Relaxed structures from a DFT study of B on Si's site at the perfect 60° dislocation in Si (Fd-3m)

They can include metastable forms and reference structures, such as a clean host or a free molecule. Learned potentials proposed many of the starting structures, and made any amorphous part.

The defect in the dipole's cell (BSi575, charge -1), relaxed in r2SCAN:
576
Lattice="18.2425 -18.9558 -1.0481 21.6862 18.9558 0.6063 0 0 15.3992" pbc="T T T"
Si 23.846 -0.393 -0.194
Si 25.984 0.45 -0.219
Si 17.632 -2.761 -0.062
Si 19.815 -16.202 0.007
Si 22.102 -15.402 0.02
Si 20.054 -6.72 0.049
Si 22.266 -5.919 0.047
Si 15.482 -3.597 0.006
Si 22.119 -3.553 -0.036
Si 24.326 -2.728 -0.017
Si 15.468 -15.436 0.063
Si 15.629 -13.085 0.132
Si 22.271 -13.033 0.07
Si 17.836 -12.252 0.086
Si 24.546 -12.267 0.11
Si 17.889 -9.892 0.105
Si 24.596 -9.871 0.107
Si 20.101 -9.084 0.08
Si 13.501 -6.834 0.144
Si 26.85 -6.639 0.12
Si 15.643 -5.951 0.086
Si 29.106 -3.299 0.133
Si 11.299 -3.179 0.142
Si 13.538 -9.152 0.173
Si 26.851 -9.067 0.166
Si 29.101 -5.749 0.185
Si 11.34 -9.884 0.34
Si 31.531 -2.622 0.343
Si 10.893 -0.931 0.331
Si 32.162 -0.295 0.378
Si 9.128 -6.145 0.48
Si 38.78 -0.424 0.507
Si 34.451 0.4 0.489
Si 6.913 -6.787 0.603
Si 9.144 -3.859 0.586
Si 34.934 2.728 0.722
Si 4.989 -2.749 0.755
Si 29.03 0.942 0.88
Si 30.78 3.846 0.885
Si 33.019 6.767 0.876
Si 5.431 -0.412 0.967
Si 7.707 0.308 1.038
Si 1.134 0.41 0.971
Si 30.805 6.128 1
Si 8.398 2.619 1.132
Si 28.597 9.862 1.139
Si 28.629 3.154 1.327
Si 10.843 3.289 1.341
Si 10.842 5.744 1.296
Si 26.445 6.804 1.331
Si 13.088 9.062 1.314
Si 26.4 9.125 1.307
Si 24.303 13.064 1.348
Si 17.68 5.912 1.433
Si 24.297 5.937 1.397
Si 13.096 6.635 1.36
Si 19.892 6.708 1.432
Si 19.838 9.072 1.4
Si 15.344 9.863 1.373
Si 22.05 9.876 1.376
Si 22.096 12.236 1.394
Si 15.388 12.259 1.368
Si 17.663 13.022 1.41
Si 24.455 15.416 1.416
Si 15.627 2.725 1.496
Si 22.315 2.749 1.545
Si 17.836 3.546 1.516
Si 24.462 3.587 1.477
Si 17.823 15.391 1.457
Si 20.11 16.187 1.472
Si 13.98 -0.458 1.674
Si 20.556 -0.409 1.725
Si 27.23 -0.257 1.713
Si 16.12 0.387 1.663
Si 22.736 0.408 1.727
Si 18.747 -15.401 1.943
Si 18.764 -3.566 1.879
Si 25.559 -3.483 1.94
Si 14.379 -2.809 1.926
Si 20.949 -2.758 1.867
Si 16.509 -16.24 1.965
Si 18.924 -13.04 2
Si 21.164 -12.237 1.995
Si 21.22 -9.868 2.005
Si 16.793 -9.099 2.035
Si 23.459 -9.076 2.022
Si 16.741 -6.745 2.011
Si 23.427 -6.694 1.984
Si 18.925 -5.927 1.966
Si 25.661 -5.872 2.021
Si 12.366 -3.908 2.046
Si 27.797 -2.583 1.988
Si 14.567 -12.267 2.065
Si 14.609 -9.929 2.094
Si 27.975 -9.918 2.11
Si 30.23 -6.617 2.134
Si 12.436 -6.19 2.122
Si 32.518 -5.875 2.241
Si 31.092 0.712 2.204
Si 10.236 -9.166 2.304
Si 32.631 -3.487 2.273
Si 34.976 -2.758 2.341
Si 10.23 -6.866 2.366
Si 35.461 -0.422 2.414
Si 37.742 0.381 2.445
Si 8.125 -2.953 2.546
Si 5.865 -5.966 2.552
Si 5.938 -3.639 2.648
Si 31.726 2.918 2.746
Si 33.931 3.604 2.662
Si 10.847 -0.898 2.777
Si 34.047 5.936 2.771
Si 2.181 -0.4 2.896
Si 4.471 0.404 2.935
Si 8.568 -0.671 2.958
Si 4.948 2.742 2.993
Si 29.716 6.825 2.976
Si 29.696 9.128 3.037
Si 7.296 3.465 3.059
Si 7.418 5.857 3.092
Si 27.555 6.033 3.24
Si 9.708 6.601 3.196
Si 11.964 9.905 3.22
Si 25.312 9.929 3.226
Si 12.152 2.624 3.322
Si 14.289 5.877 3.306
Si 16.524 6.691 3.345
Si 23.194 6.728 3.321
Si 16.483 9.072 3.308
Si 23.138 9.082 3.296
Si 18.723 9.859 3.325
Si 18.772 12.229 3.333
Si 25.345 12.256 3.259
Si 21.013 13.028 3.33
Si 25.561 2.797 3.418
Si 14.4 3.493 3.385
Si 27.654 3.705 3.37
Si 21.011 5.916 3.364
Si 21.185 15.389 3.386
Si 23.43 16.216 3.371
Si 12.694 0.304 3.502
Si 18.999 2.748 3.464
Si 21.181 3.557 3.45
Si 17.232 -0.423 3.63
Si 19.396 0.401 3.621
Si 23.956 -0.383 3.673
Si 26.13 0.494 3.658
Si 22.119 -3.549 3.814
Si 17.64 -2.767 3.795
Si 24.335 -2.733 3.835
Si 19.813 -16.199 3.857
Si 15.451 -15.435 3.897
Si 22.097 -15.395 3.869
Si 22.268 -13.029 3.918
Si 17.835 -12.253 3.934
Si 20.101 -9.084 3.928
Si 20.054 -6.718 3.896
Si 15.642 -5.958 3.941
Si 22.268 -5.918 3.896
Si 15.493 -3.602 3.851
Si 11.222 -3 3.857
Si 15.624 -13.08 3.97
Si 24.543 -12.265 3.957
Si 17.888 -9.892 3.953
Si 24.593 -9.872 3.955
Si 26.849 -9.072 4.015
Si 13.514 -6.874 4.048
Si 26.841 -6.646 3.968
Si 29.09 -5.755 4.028
Si 29.079 -3.304 3.973
Si 13.542 -9.185 4.053
Si 11.336 -9.91 4.196
Si 31.497 -2.63 4.179
Si 32.013 -0.284 4.161
Si 9.137 -6.099 4.319
Si 34.369 0.41 4.309
Si 6.923 -6.76 4.446
Si 9.137 -3.8 4.411
Si 38.786 -0.429 4.357
Si 5.013 -2.75 4.621
Si 34.906 2.732 4.553
Si 33.011 6.738 4.735
Si 1.119 0.417 4.812
Si 30.798 3.776 4.764
Si 5.529 -0.424 4.858
Si 30.798 6.075 4.863
Si 7.875 0.287 4.975
Si 8.431 2.624 4.993
Si 28.601 9.887 4.986
Si 10.848 5.749 5.15
Si 26.432 6.848 5.132
Si 26.397 9.159 5.129
Si 10.857 3.297 5.2
Si 24.301 5.94 5.241
Si 13.099 6.637 5.211
Si 13.089 9.062 5.165
Si 15.345 9.862 5.224
Si 22.051 9.877 5.229
Si 22.097 12.238 5.247
Si 15.39 12.255 5.22
Si 24.31 13.057 5.212
Si 15.618 2.725 5.344
Si 28.713 2.987 5.339
Si 24.457 3.585 5.334
Si 17.678 5.908 5.286
Si 19.892 6.705 5.287
Si 19.838 9.071 5.253
Si 17.664 13.018 5.26
Si 17.827 15.385 5.306
Si 24.47 15.414 5.281
Si 20.11 16.184 5.32
Si 22.31 2.753 5.388
Si 17.834 3.54 5.369
Si 13.851 -0.503 5.498
Si 16.02 0.376 5.499
Si 22.735 0.41 5.545
Si 20.567 -0.411 5.555
Si 18.768 -3.57 5.733
Si 20.952 -2.759 5.719
Si 27.249 -0.313 5.676
Si 16.492 -16.234 5.808
Si 18.739 -15.405 5.792
Si 21.161 -12.241 5.847
Si 23.419 -6.702 5.836
Si 18.933 -5.929 5.818
Si 12.295 -3.74 5.81
Si 25.546 -3.503 5.796
Si 14.382 -2.813 5.763
Si 18.919 -13.043 5.85
Si 14.588 -12.279 5.922
Si 21.216 -9.872 5.856
Si 16.8 -9.097 5.886
Si 23.455 -9.083 5.872
Si 16.749 -6.742 5.862
Si 12.388 -6.065 5.938
Si 25.654 -5.886 5.875
Si 27.792 -2.633 5.857
Si 14.628 -9.952 5.954
Si 27.975 -9.914 5.96
Si 30.227 -6.608 5.982
Si 10.24 -9.149 6.145
Si 32.516 -5.865 6.084
Si 32.631 -3.472 6.114
Si 10.222 -6.846 6.205
Si 34.978 -2.754 6.183
Si 35.438 -0.415 6.234
Si 31.363 0.652 6.206
Si 37.731 0.384 6.279
Si 5.882 -5.961 6.408
Si 8.186 -2.953 6.42
Si 29.09 0.886 6.41
Si 5.981 -3.63 6.512
Si 33.989 3.618 6.531
Si 31.802 2.933 6.635
Si 34.068 5.945 6.629
Si 2.154 -0.394 6.727
Si 4.428 0.416 6.746
Si 4.945 2.747 6.835
Si 29.708 6.841 6.818
Si 8.768 -0.728 6.916
Si 7.295 3.48 6.9
Si 7.417 5.867 6.937
Si 29.701 9.142 6.878
Si 9.707 6.607 7.045
Si 27.502 6.169 7.066
Si 23.145 9.081 7.147
Si 11.963 9.911 7.069
Si 25.333 9.897 7.093
Si 25.365 12.238 7.117
Si 12.154 2.592 7.181
Si 14.396 3.483 7.238
Si 27.578 3.889 7.159
Si 14.284 5.869 7.158
Si 21.022 5.913 7.216
Si 16.519 6.687 7.196
Si 23.207 6.728 7.173
Si 16.48 9.068 7.158
Si 18.718 9.858 7.175
Si 18.768 12.227 7.184
Si 21.007 13.027 7.18
Si 21.175 15.388 7.236
Si 23.413 16.223 7.212
Si 19.007 2.747 7.315
Si 25.565 2.793 7.263
Si 21.193 3.552 7.307
Si 17.236 -0.417 7.448
Si 12.755 0.277 7.425
Si 23.832 -0.397 7.521
Si 19.417 0.4 7.457
Si 25.971 0.443 7.515
Si 17.634 -2.761 7.639
Si 19.811 -16.202 7.707
Si 22.1 -15.403 7.72
Si 20.052 -6.721 7.75
Si 22.264 -5.923 7.749
Si 15.483 -3.597 7.706
Si 22.114 -3.556 7.667
Si 24.322 -2.735 7.688
Si 15.47 -15.435 7.764
Si 15.63 -13.084 7.833
Si 22.27 -13.034 7.77
Si 17.837 -12.252 7.787
Si 24.545 -12.269 7.81
Si 17.889 -9.892 7.805
Si 24.594 -9.874 7.808
Si 20.1 -9.085 7.781
Si 13.501 -6.835 7.844
Si 26.844 -6.644 7.822
Si 15.643 -5.951 7.786
Si 29.094 -3.298 7.841
Si 11.299 -3.18 7.842
Si 13.538 -9.153 7.874
Si 26.85 -9.071 7.867
Si 29.097 -5.752 7.885
Si 11.339 -9.886 8.041
Si 31.535 -2.633 8.044
Si 10.893 -0.931 8.029
Si 32.217 -0.323 8.134
Si 9.128 -6.146 8.181
Si 38.769 -0.422 8.212
Si 34.489 0.395 8.21
Si 6.913 -6.789 8.303
Si 9.144 -3.86 8.286
Si 34.936 2.731 8.427
Si 4.988 -2.748 8.454
Si 30.787 3.83 8.604
Si 33.02 6.763 8.579
Si 5.429 -0.412 8.666
Si 7.706 0.309 8.737
Si 1.127 0.411 8.672
Si 30.807 6.117 8.704
Si 29.046 0.918 8.847
Si 8.398 2.619 8.832
Si 28.598 9.86 8.842
Si 10.842 3.29 9.041
Si 10.841 5.745 8.995
Si 13.087 9.064 9.014
Si 26.404 9.116 9.017
Si 24.302 13.065 9.046
Si 28.633 3.162 9.077
Si 17.68 5.911 9.132
Si 24.303 5.932 9.1
Si 13.095 6.636 9.059
Si 19.892 6.708 9.131
Si 26.453 6.793 9.059
Si 19.838 9.072 9.099
Si 15.343 9.866 9.072
Si 22.049 9.877 9.075
Si 22.095 12.236 9.093
Si 15.387 12.262 9.069
Si 17.661 13.025 9.11
Si 24.455 15.418 9.115
Si 15.627 2.724 9.195
Si 17.836 3.545 9.216
Si 24.478 3.582 9.191
Si 17.822 15.395 9.16
Si 20.108 16.189 9.173
Si 22.327 2.747 9.25
Si 13.98 -0.459 9.372
Si 20.565 -0.408 9.435
Si 16.12 0.387 9.361
Si 27.188 -0.28 9.477
Si 22.749 0.408 9.453
Si 18.746 -15.401 9.645
Si 18.765 -3.565 9.581
Si 25.553 -3.489 9.646
Si 14.379 -2.81 9.625
Si 20.951 -2.757 9.572
Si 16.507 -16.239 9.67
Si 18.924 -13.04 9.701
Si 21.164 -12.238 9.696
Si 21.22 -9.869 9.705
Si 16.794 -9.099 9.736
Si 23.458 -9.077 9.722
Si 16.741 -6.745 9.712
Si 23.425 -6.696 9.686
Si 18.926 -5.927 9.668
Si 25.659 -5.876 9.724
Si 12.366 -3.909 9.746
Si 27.793 -2.596 9.707
Si 14.569 -12.266 9.767
Si 14.61 -9.929 9.795
Si 27.974 -9.917 9.811
Si 30.228 -6.613 9.837
Si 12.435 -6.192 9.822
Si 32.517 -5.873 9.943
Si 10.235 -9.169 10.005
Si 32.63 -3.485 9.984
Si 34.975 -2.757 10.046
Si 31.161 0.703 9.964
Si 10.23 -6.868 10.066
Si 8.125 -2.953 10.246
Si 35.458 -0.422 10.151
Si 37.74 0.381 10.159
Si 5.865 -5.965 10.25
Si 5.938 -3.638 10.346
Si 33.942 3.607 10.371
Si 10.847 -0.898 10.475
Si 31.739 2.927 10.476
Si 34.049 5.937 10.475
Si 2.18 -0.399 10.595
Si 4.471 0.405 10.634
Si 8.568 -0.67 10.657
Si 4.947 2.742 10.693
Si 29.714 6.818 10.681
Si 29.697 9.121 10.737
Si 7.296 3.465 10.759
Si 7.418 5.857 10.792
Si 9.708 6.601 10.897
Si 11.963 9.907 10.92
Si 25.31 9.934 10.925
Si 12.152 2.624 11.021
Si 14.288 5.877 11.005
Si 27.567 5.995 10.966
Si 16.523 6.692 11.044
Si 23.195 6.726 11.021
Si 16.482 9.073 11.006
Si 23.138 9.08 10.994
Si 18.722 9.86 11.024
Si 18.771 12.229 11.032
Si 25.344 12.26 10.957
Si 21.012 13.029 11.028
Si 25.587 2.79 11.129
Si 14.4 3.494 11.084
Si 21.183 3.557 11.15
Si 21.011 5.915 11.063
Si 21.184 15.39 11.086
Si 23.429 16.218 11.069
Si 12.693 0.304 11.2
Si 18.999 2.747 11.162
Si 27.701 3.658 11.167
Si 17.228 -0.424 11.329
Si 19.392 0.4 11.322
Si 23.988 -0.371 11.404
Si 22.126 -3.543 11.517
Si 17.639 -2.768 11.495
Si 24.343 -2.723 11.545
Si 26.174 0.498 11.457
Si 19.814 -16.198 11.558
Si 15.451 -15.435 11.602
Si 22.098 -15.395 11.57
Si 22.269 -13.028 11.619
Si 17.835 -12.253 11.635
Si 20.102 -9.082 11.629
Si 20.057 -6.715 11.597
Si 15.64 -5.961 11.641
Si 22.271 -5.912 11.598
Si 15.491 -3.604 11.551
Si 11.222 -2.999 11.555
Si 15.624 -13.08 11.672
Si 24.544 -12.264 11.658
Si 17.889 -9.891 11.654
Si 24.594 -9.87 11.656
Si 26.849 -9.069 11.716
Si 13.511 -6.879 11.748
Si 26.844 -6.641 11.672
Si 29.091 -5.75 11.733
Si 29.082 -3.3 11.693
Si 13.536 -9.191 11.753
Si 11.33 -9.922 11.896
Si 31.493 -2.625 11.886
Si 9.137 -6.099 12.018
Si 31.971 -0.273 11.959
Si 34.341 0.415 12.042
Si 6.923 -6.759 12.144
Si 9.137 -3.8 12.11
Si 38.793 -0.43 12.063
Si 5.013 -2.75 12.32
Si 34.907 2.731 12.265
Si 32.997 6.722 12.437
Si 1.123 0.416 12.514
Si 30.761 3.745 12.49
Si 5.53 -0.424 12.556
Si 30.784 6.048 12.565
Si 7.877 0.288 12.674
Si 8.431 2.625 12.692
Si 28.6 9.889 12.683
Si 10.848 5.748 12.849
Si 26.43 6.853 12.826
Si 26.395 9.163 12.825
Si 10.857 3.297 12.899
Si 24.301 5.939 12.939
Si 13.099 6.637 12.91
Si 13.089 9.062 12.864
Si 15.345 9.862 12.923
Si 22.05 9.877 12.926
Si 22.097 12.238 12.945
Si 15.391 12.255 12.921
Si 24.308 13.061 12.909
Si 15.616 2.725 13.042
Si 24.46 3.584 13.031
Si 17.676 5.908 12.984
Si 19.89 6.706 12.984
Si 19.837 9.071 12.951
Si 17.665 13.017 12.96
Si 17.827 15.384 13.009
Si 24.47 15.416 12.979
Si 20.111 16.184 13.021
Si 22.312 2.755 13.087
Si 28.749 2.782 13.136
Si 17.832 3.54 13.066
Si 13.848 -0.503 13.196
Si 16.016 0.376 13.197
Si 22.727 0.411 13.248
Si 20.563 -0.411 13.255
Si 18.768 -3.57 13.433
Si 20.951 -2.759 13.419
Si 16.496 -16.234 13.51
Si 18.742 -15.403 13.493
Si 21.164 -12.236 13.547
Si 23.433 -6.685 13.536
Si 18.932 -5.929 13.517
Si 12.294 -3.74 13.509
Si 25.582 -3.459 13.499
Si 14.381 -2.813 13.463
Si 27.493 -0.159 13.466
Si 18.922 -13.041 13.551
Si 14.581 -12.283 13.621
Si 21.222 -9.865 13.555
Si 16.797 -9.099 13.586
Si 23.462 -9.071 13.572
Si 16.748 -6.743 13.561
Si 12.387 -6.066 13.637
Si 25.67 -5.855 13.575
Si 27.829 -2.549 13.57
Si 14.625 -9.956 13.654
Si 27.976 -9.914 13.66
Si 30.229 -6.61 13.683
Si 10.238 -9.15 13.843
Si 32.517 -5.865 13.785
Si 32.629 -3.473 13.817
Si 10.222 -6.846 13.904
Si 34.976 -2.753 13.884
Si 35.442 -0.413 13.939
Si 31.078 0.668 13.932
Si 37.734 0.384 13.981
Si 5.882 -5.96 14.106
Si 8.186 -2.952 14.119
B 29.092 0.923 14.101
Si 5.982 -3.63 14.211
Si 33.97 3.607 14.234
Si 31.791 2.897 14.343
Si 34.061 5.935 14.329
Si 2.161 -0.395 14.426
Si 4.433 0.416 14.445
Si 4.947 2.747 14.534
Si 29.704 6.844 14.512
Si 8.768 -0.727 14.615
Si 7.296 3.48 14.599
Si 7.418 5.867 14.637
Si 29.699 9.143 14.574
Si 27.503 6.159 14.747
Si 9.708 6.607 14.745
Si 27.58 3.879 14.821
Si 23.144 9.083 14.844
Si 11.964 9.91 14.769
Si 25.329 9.905 14.786
Si 25.363 12.243 14.814
Si 12.154 2.592 14.88
Si 14.396 3.483 14.937
Si 14.284 5.869 14.858
Si 21.019 5.915 14.914
Si 16.519 6.687 14.895
Si 23.203 6.73 14.868
Si 16.48 9.067 14.857
Si 18.719 9.857 14.875
Si 18.769 12.225 14.883
Si 21.008 13.026 14.879
Si 21.177 15.386 14.935
Si 23.415 16.222 14.912
Si 19.003 2.748 15.012
Si 25.562 2.796 14.963
Si 21.187 3.554 15.001
Si 17.23 -0.418 15.145
Si 12.755 0.277 15.125
Si 19.408 0.4 15.152
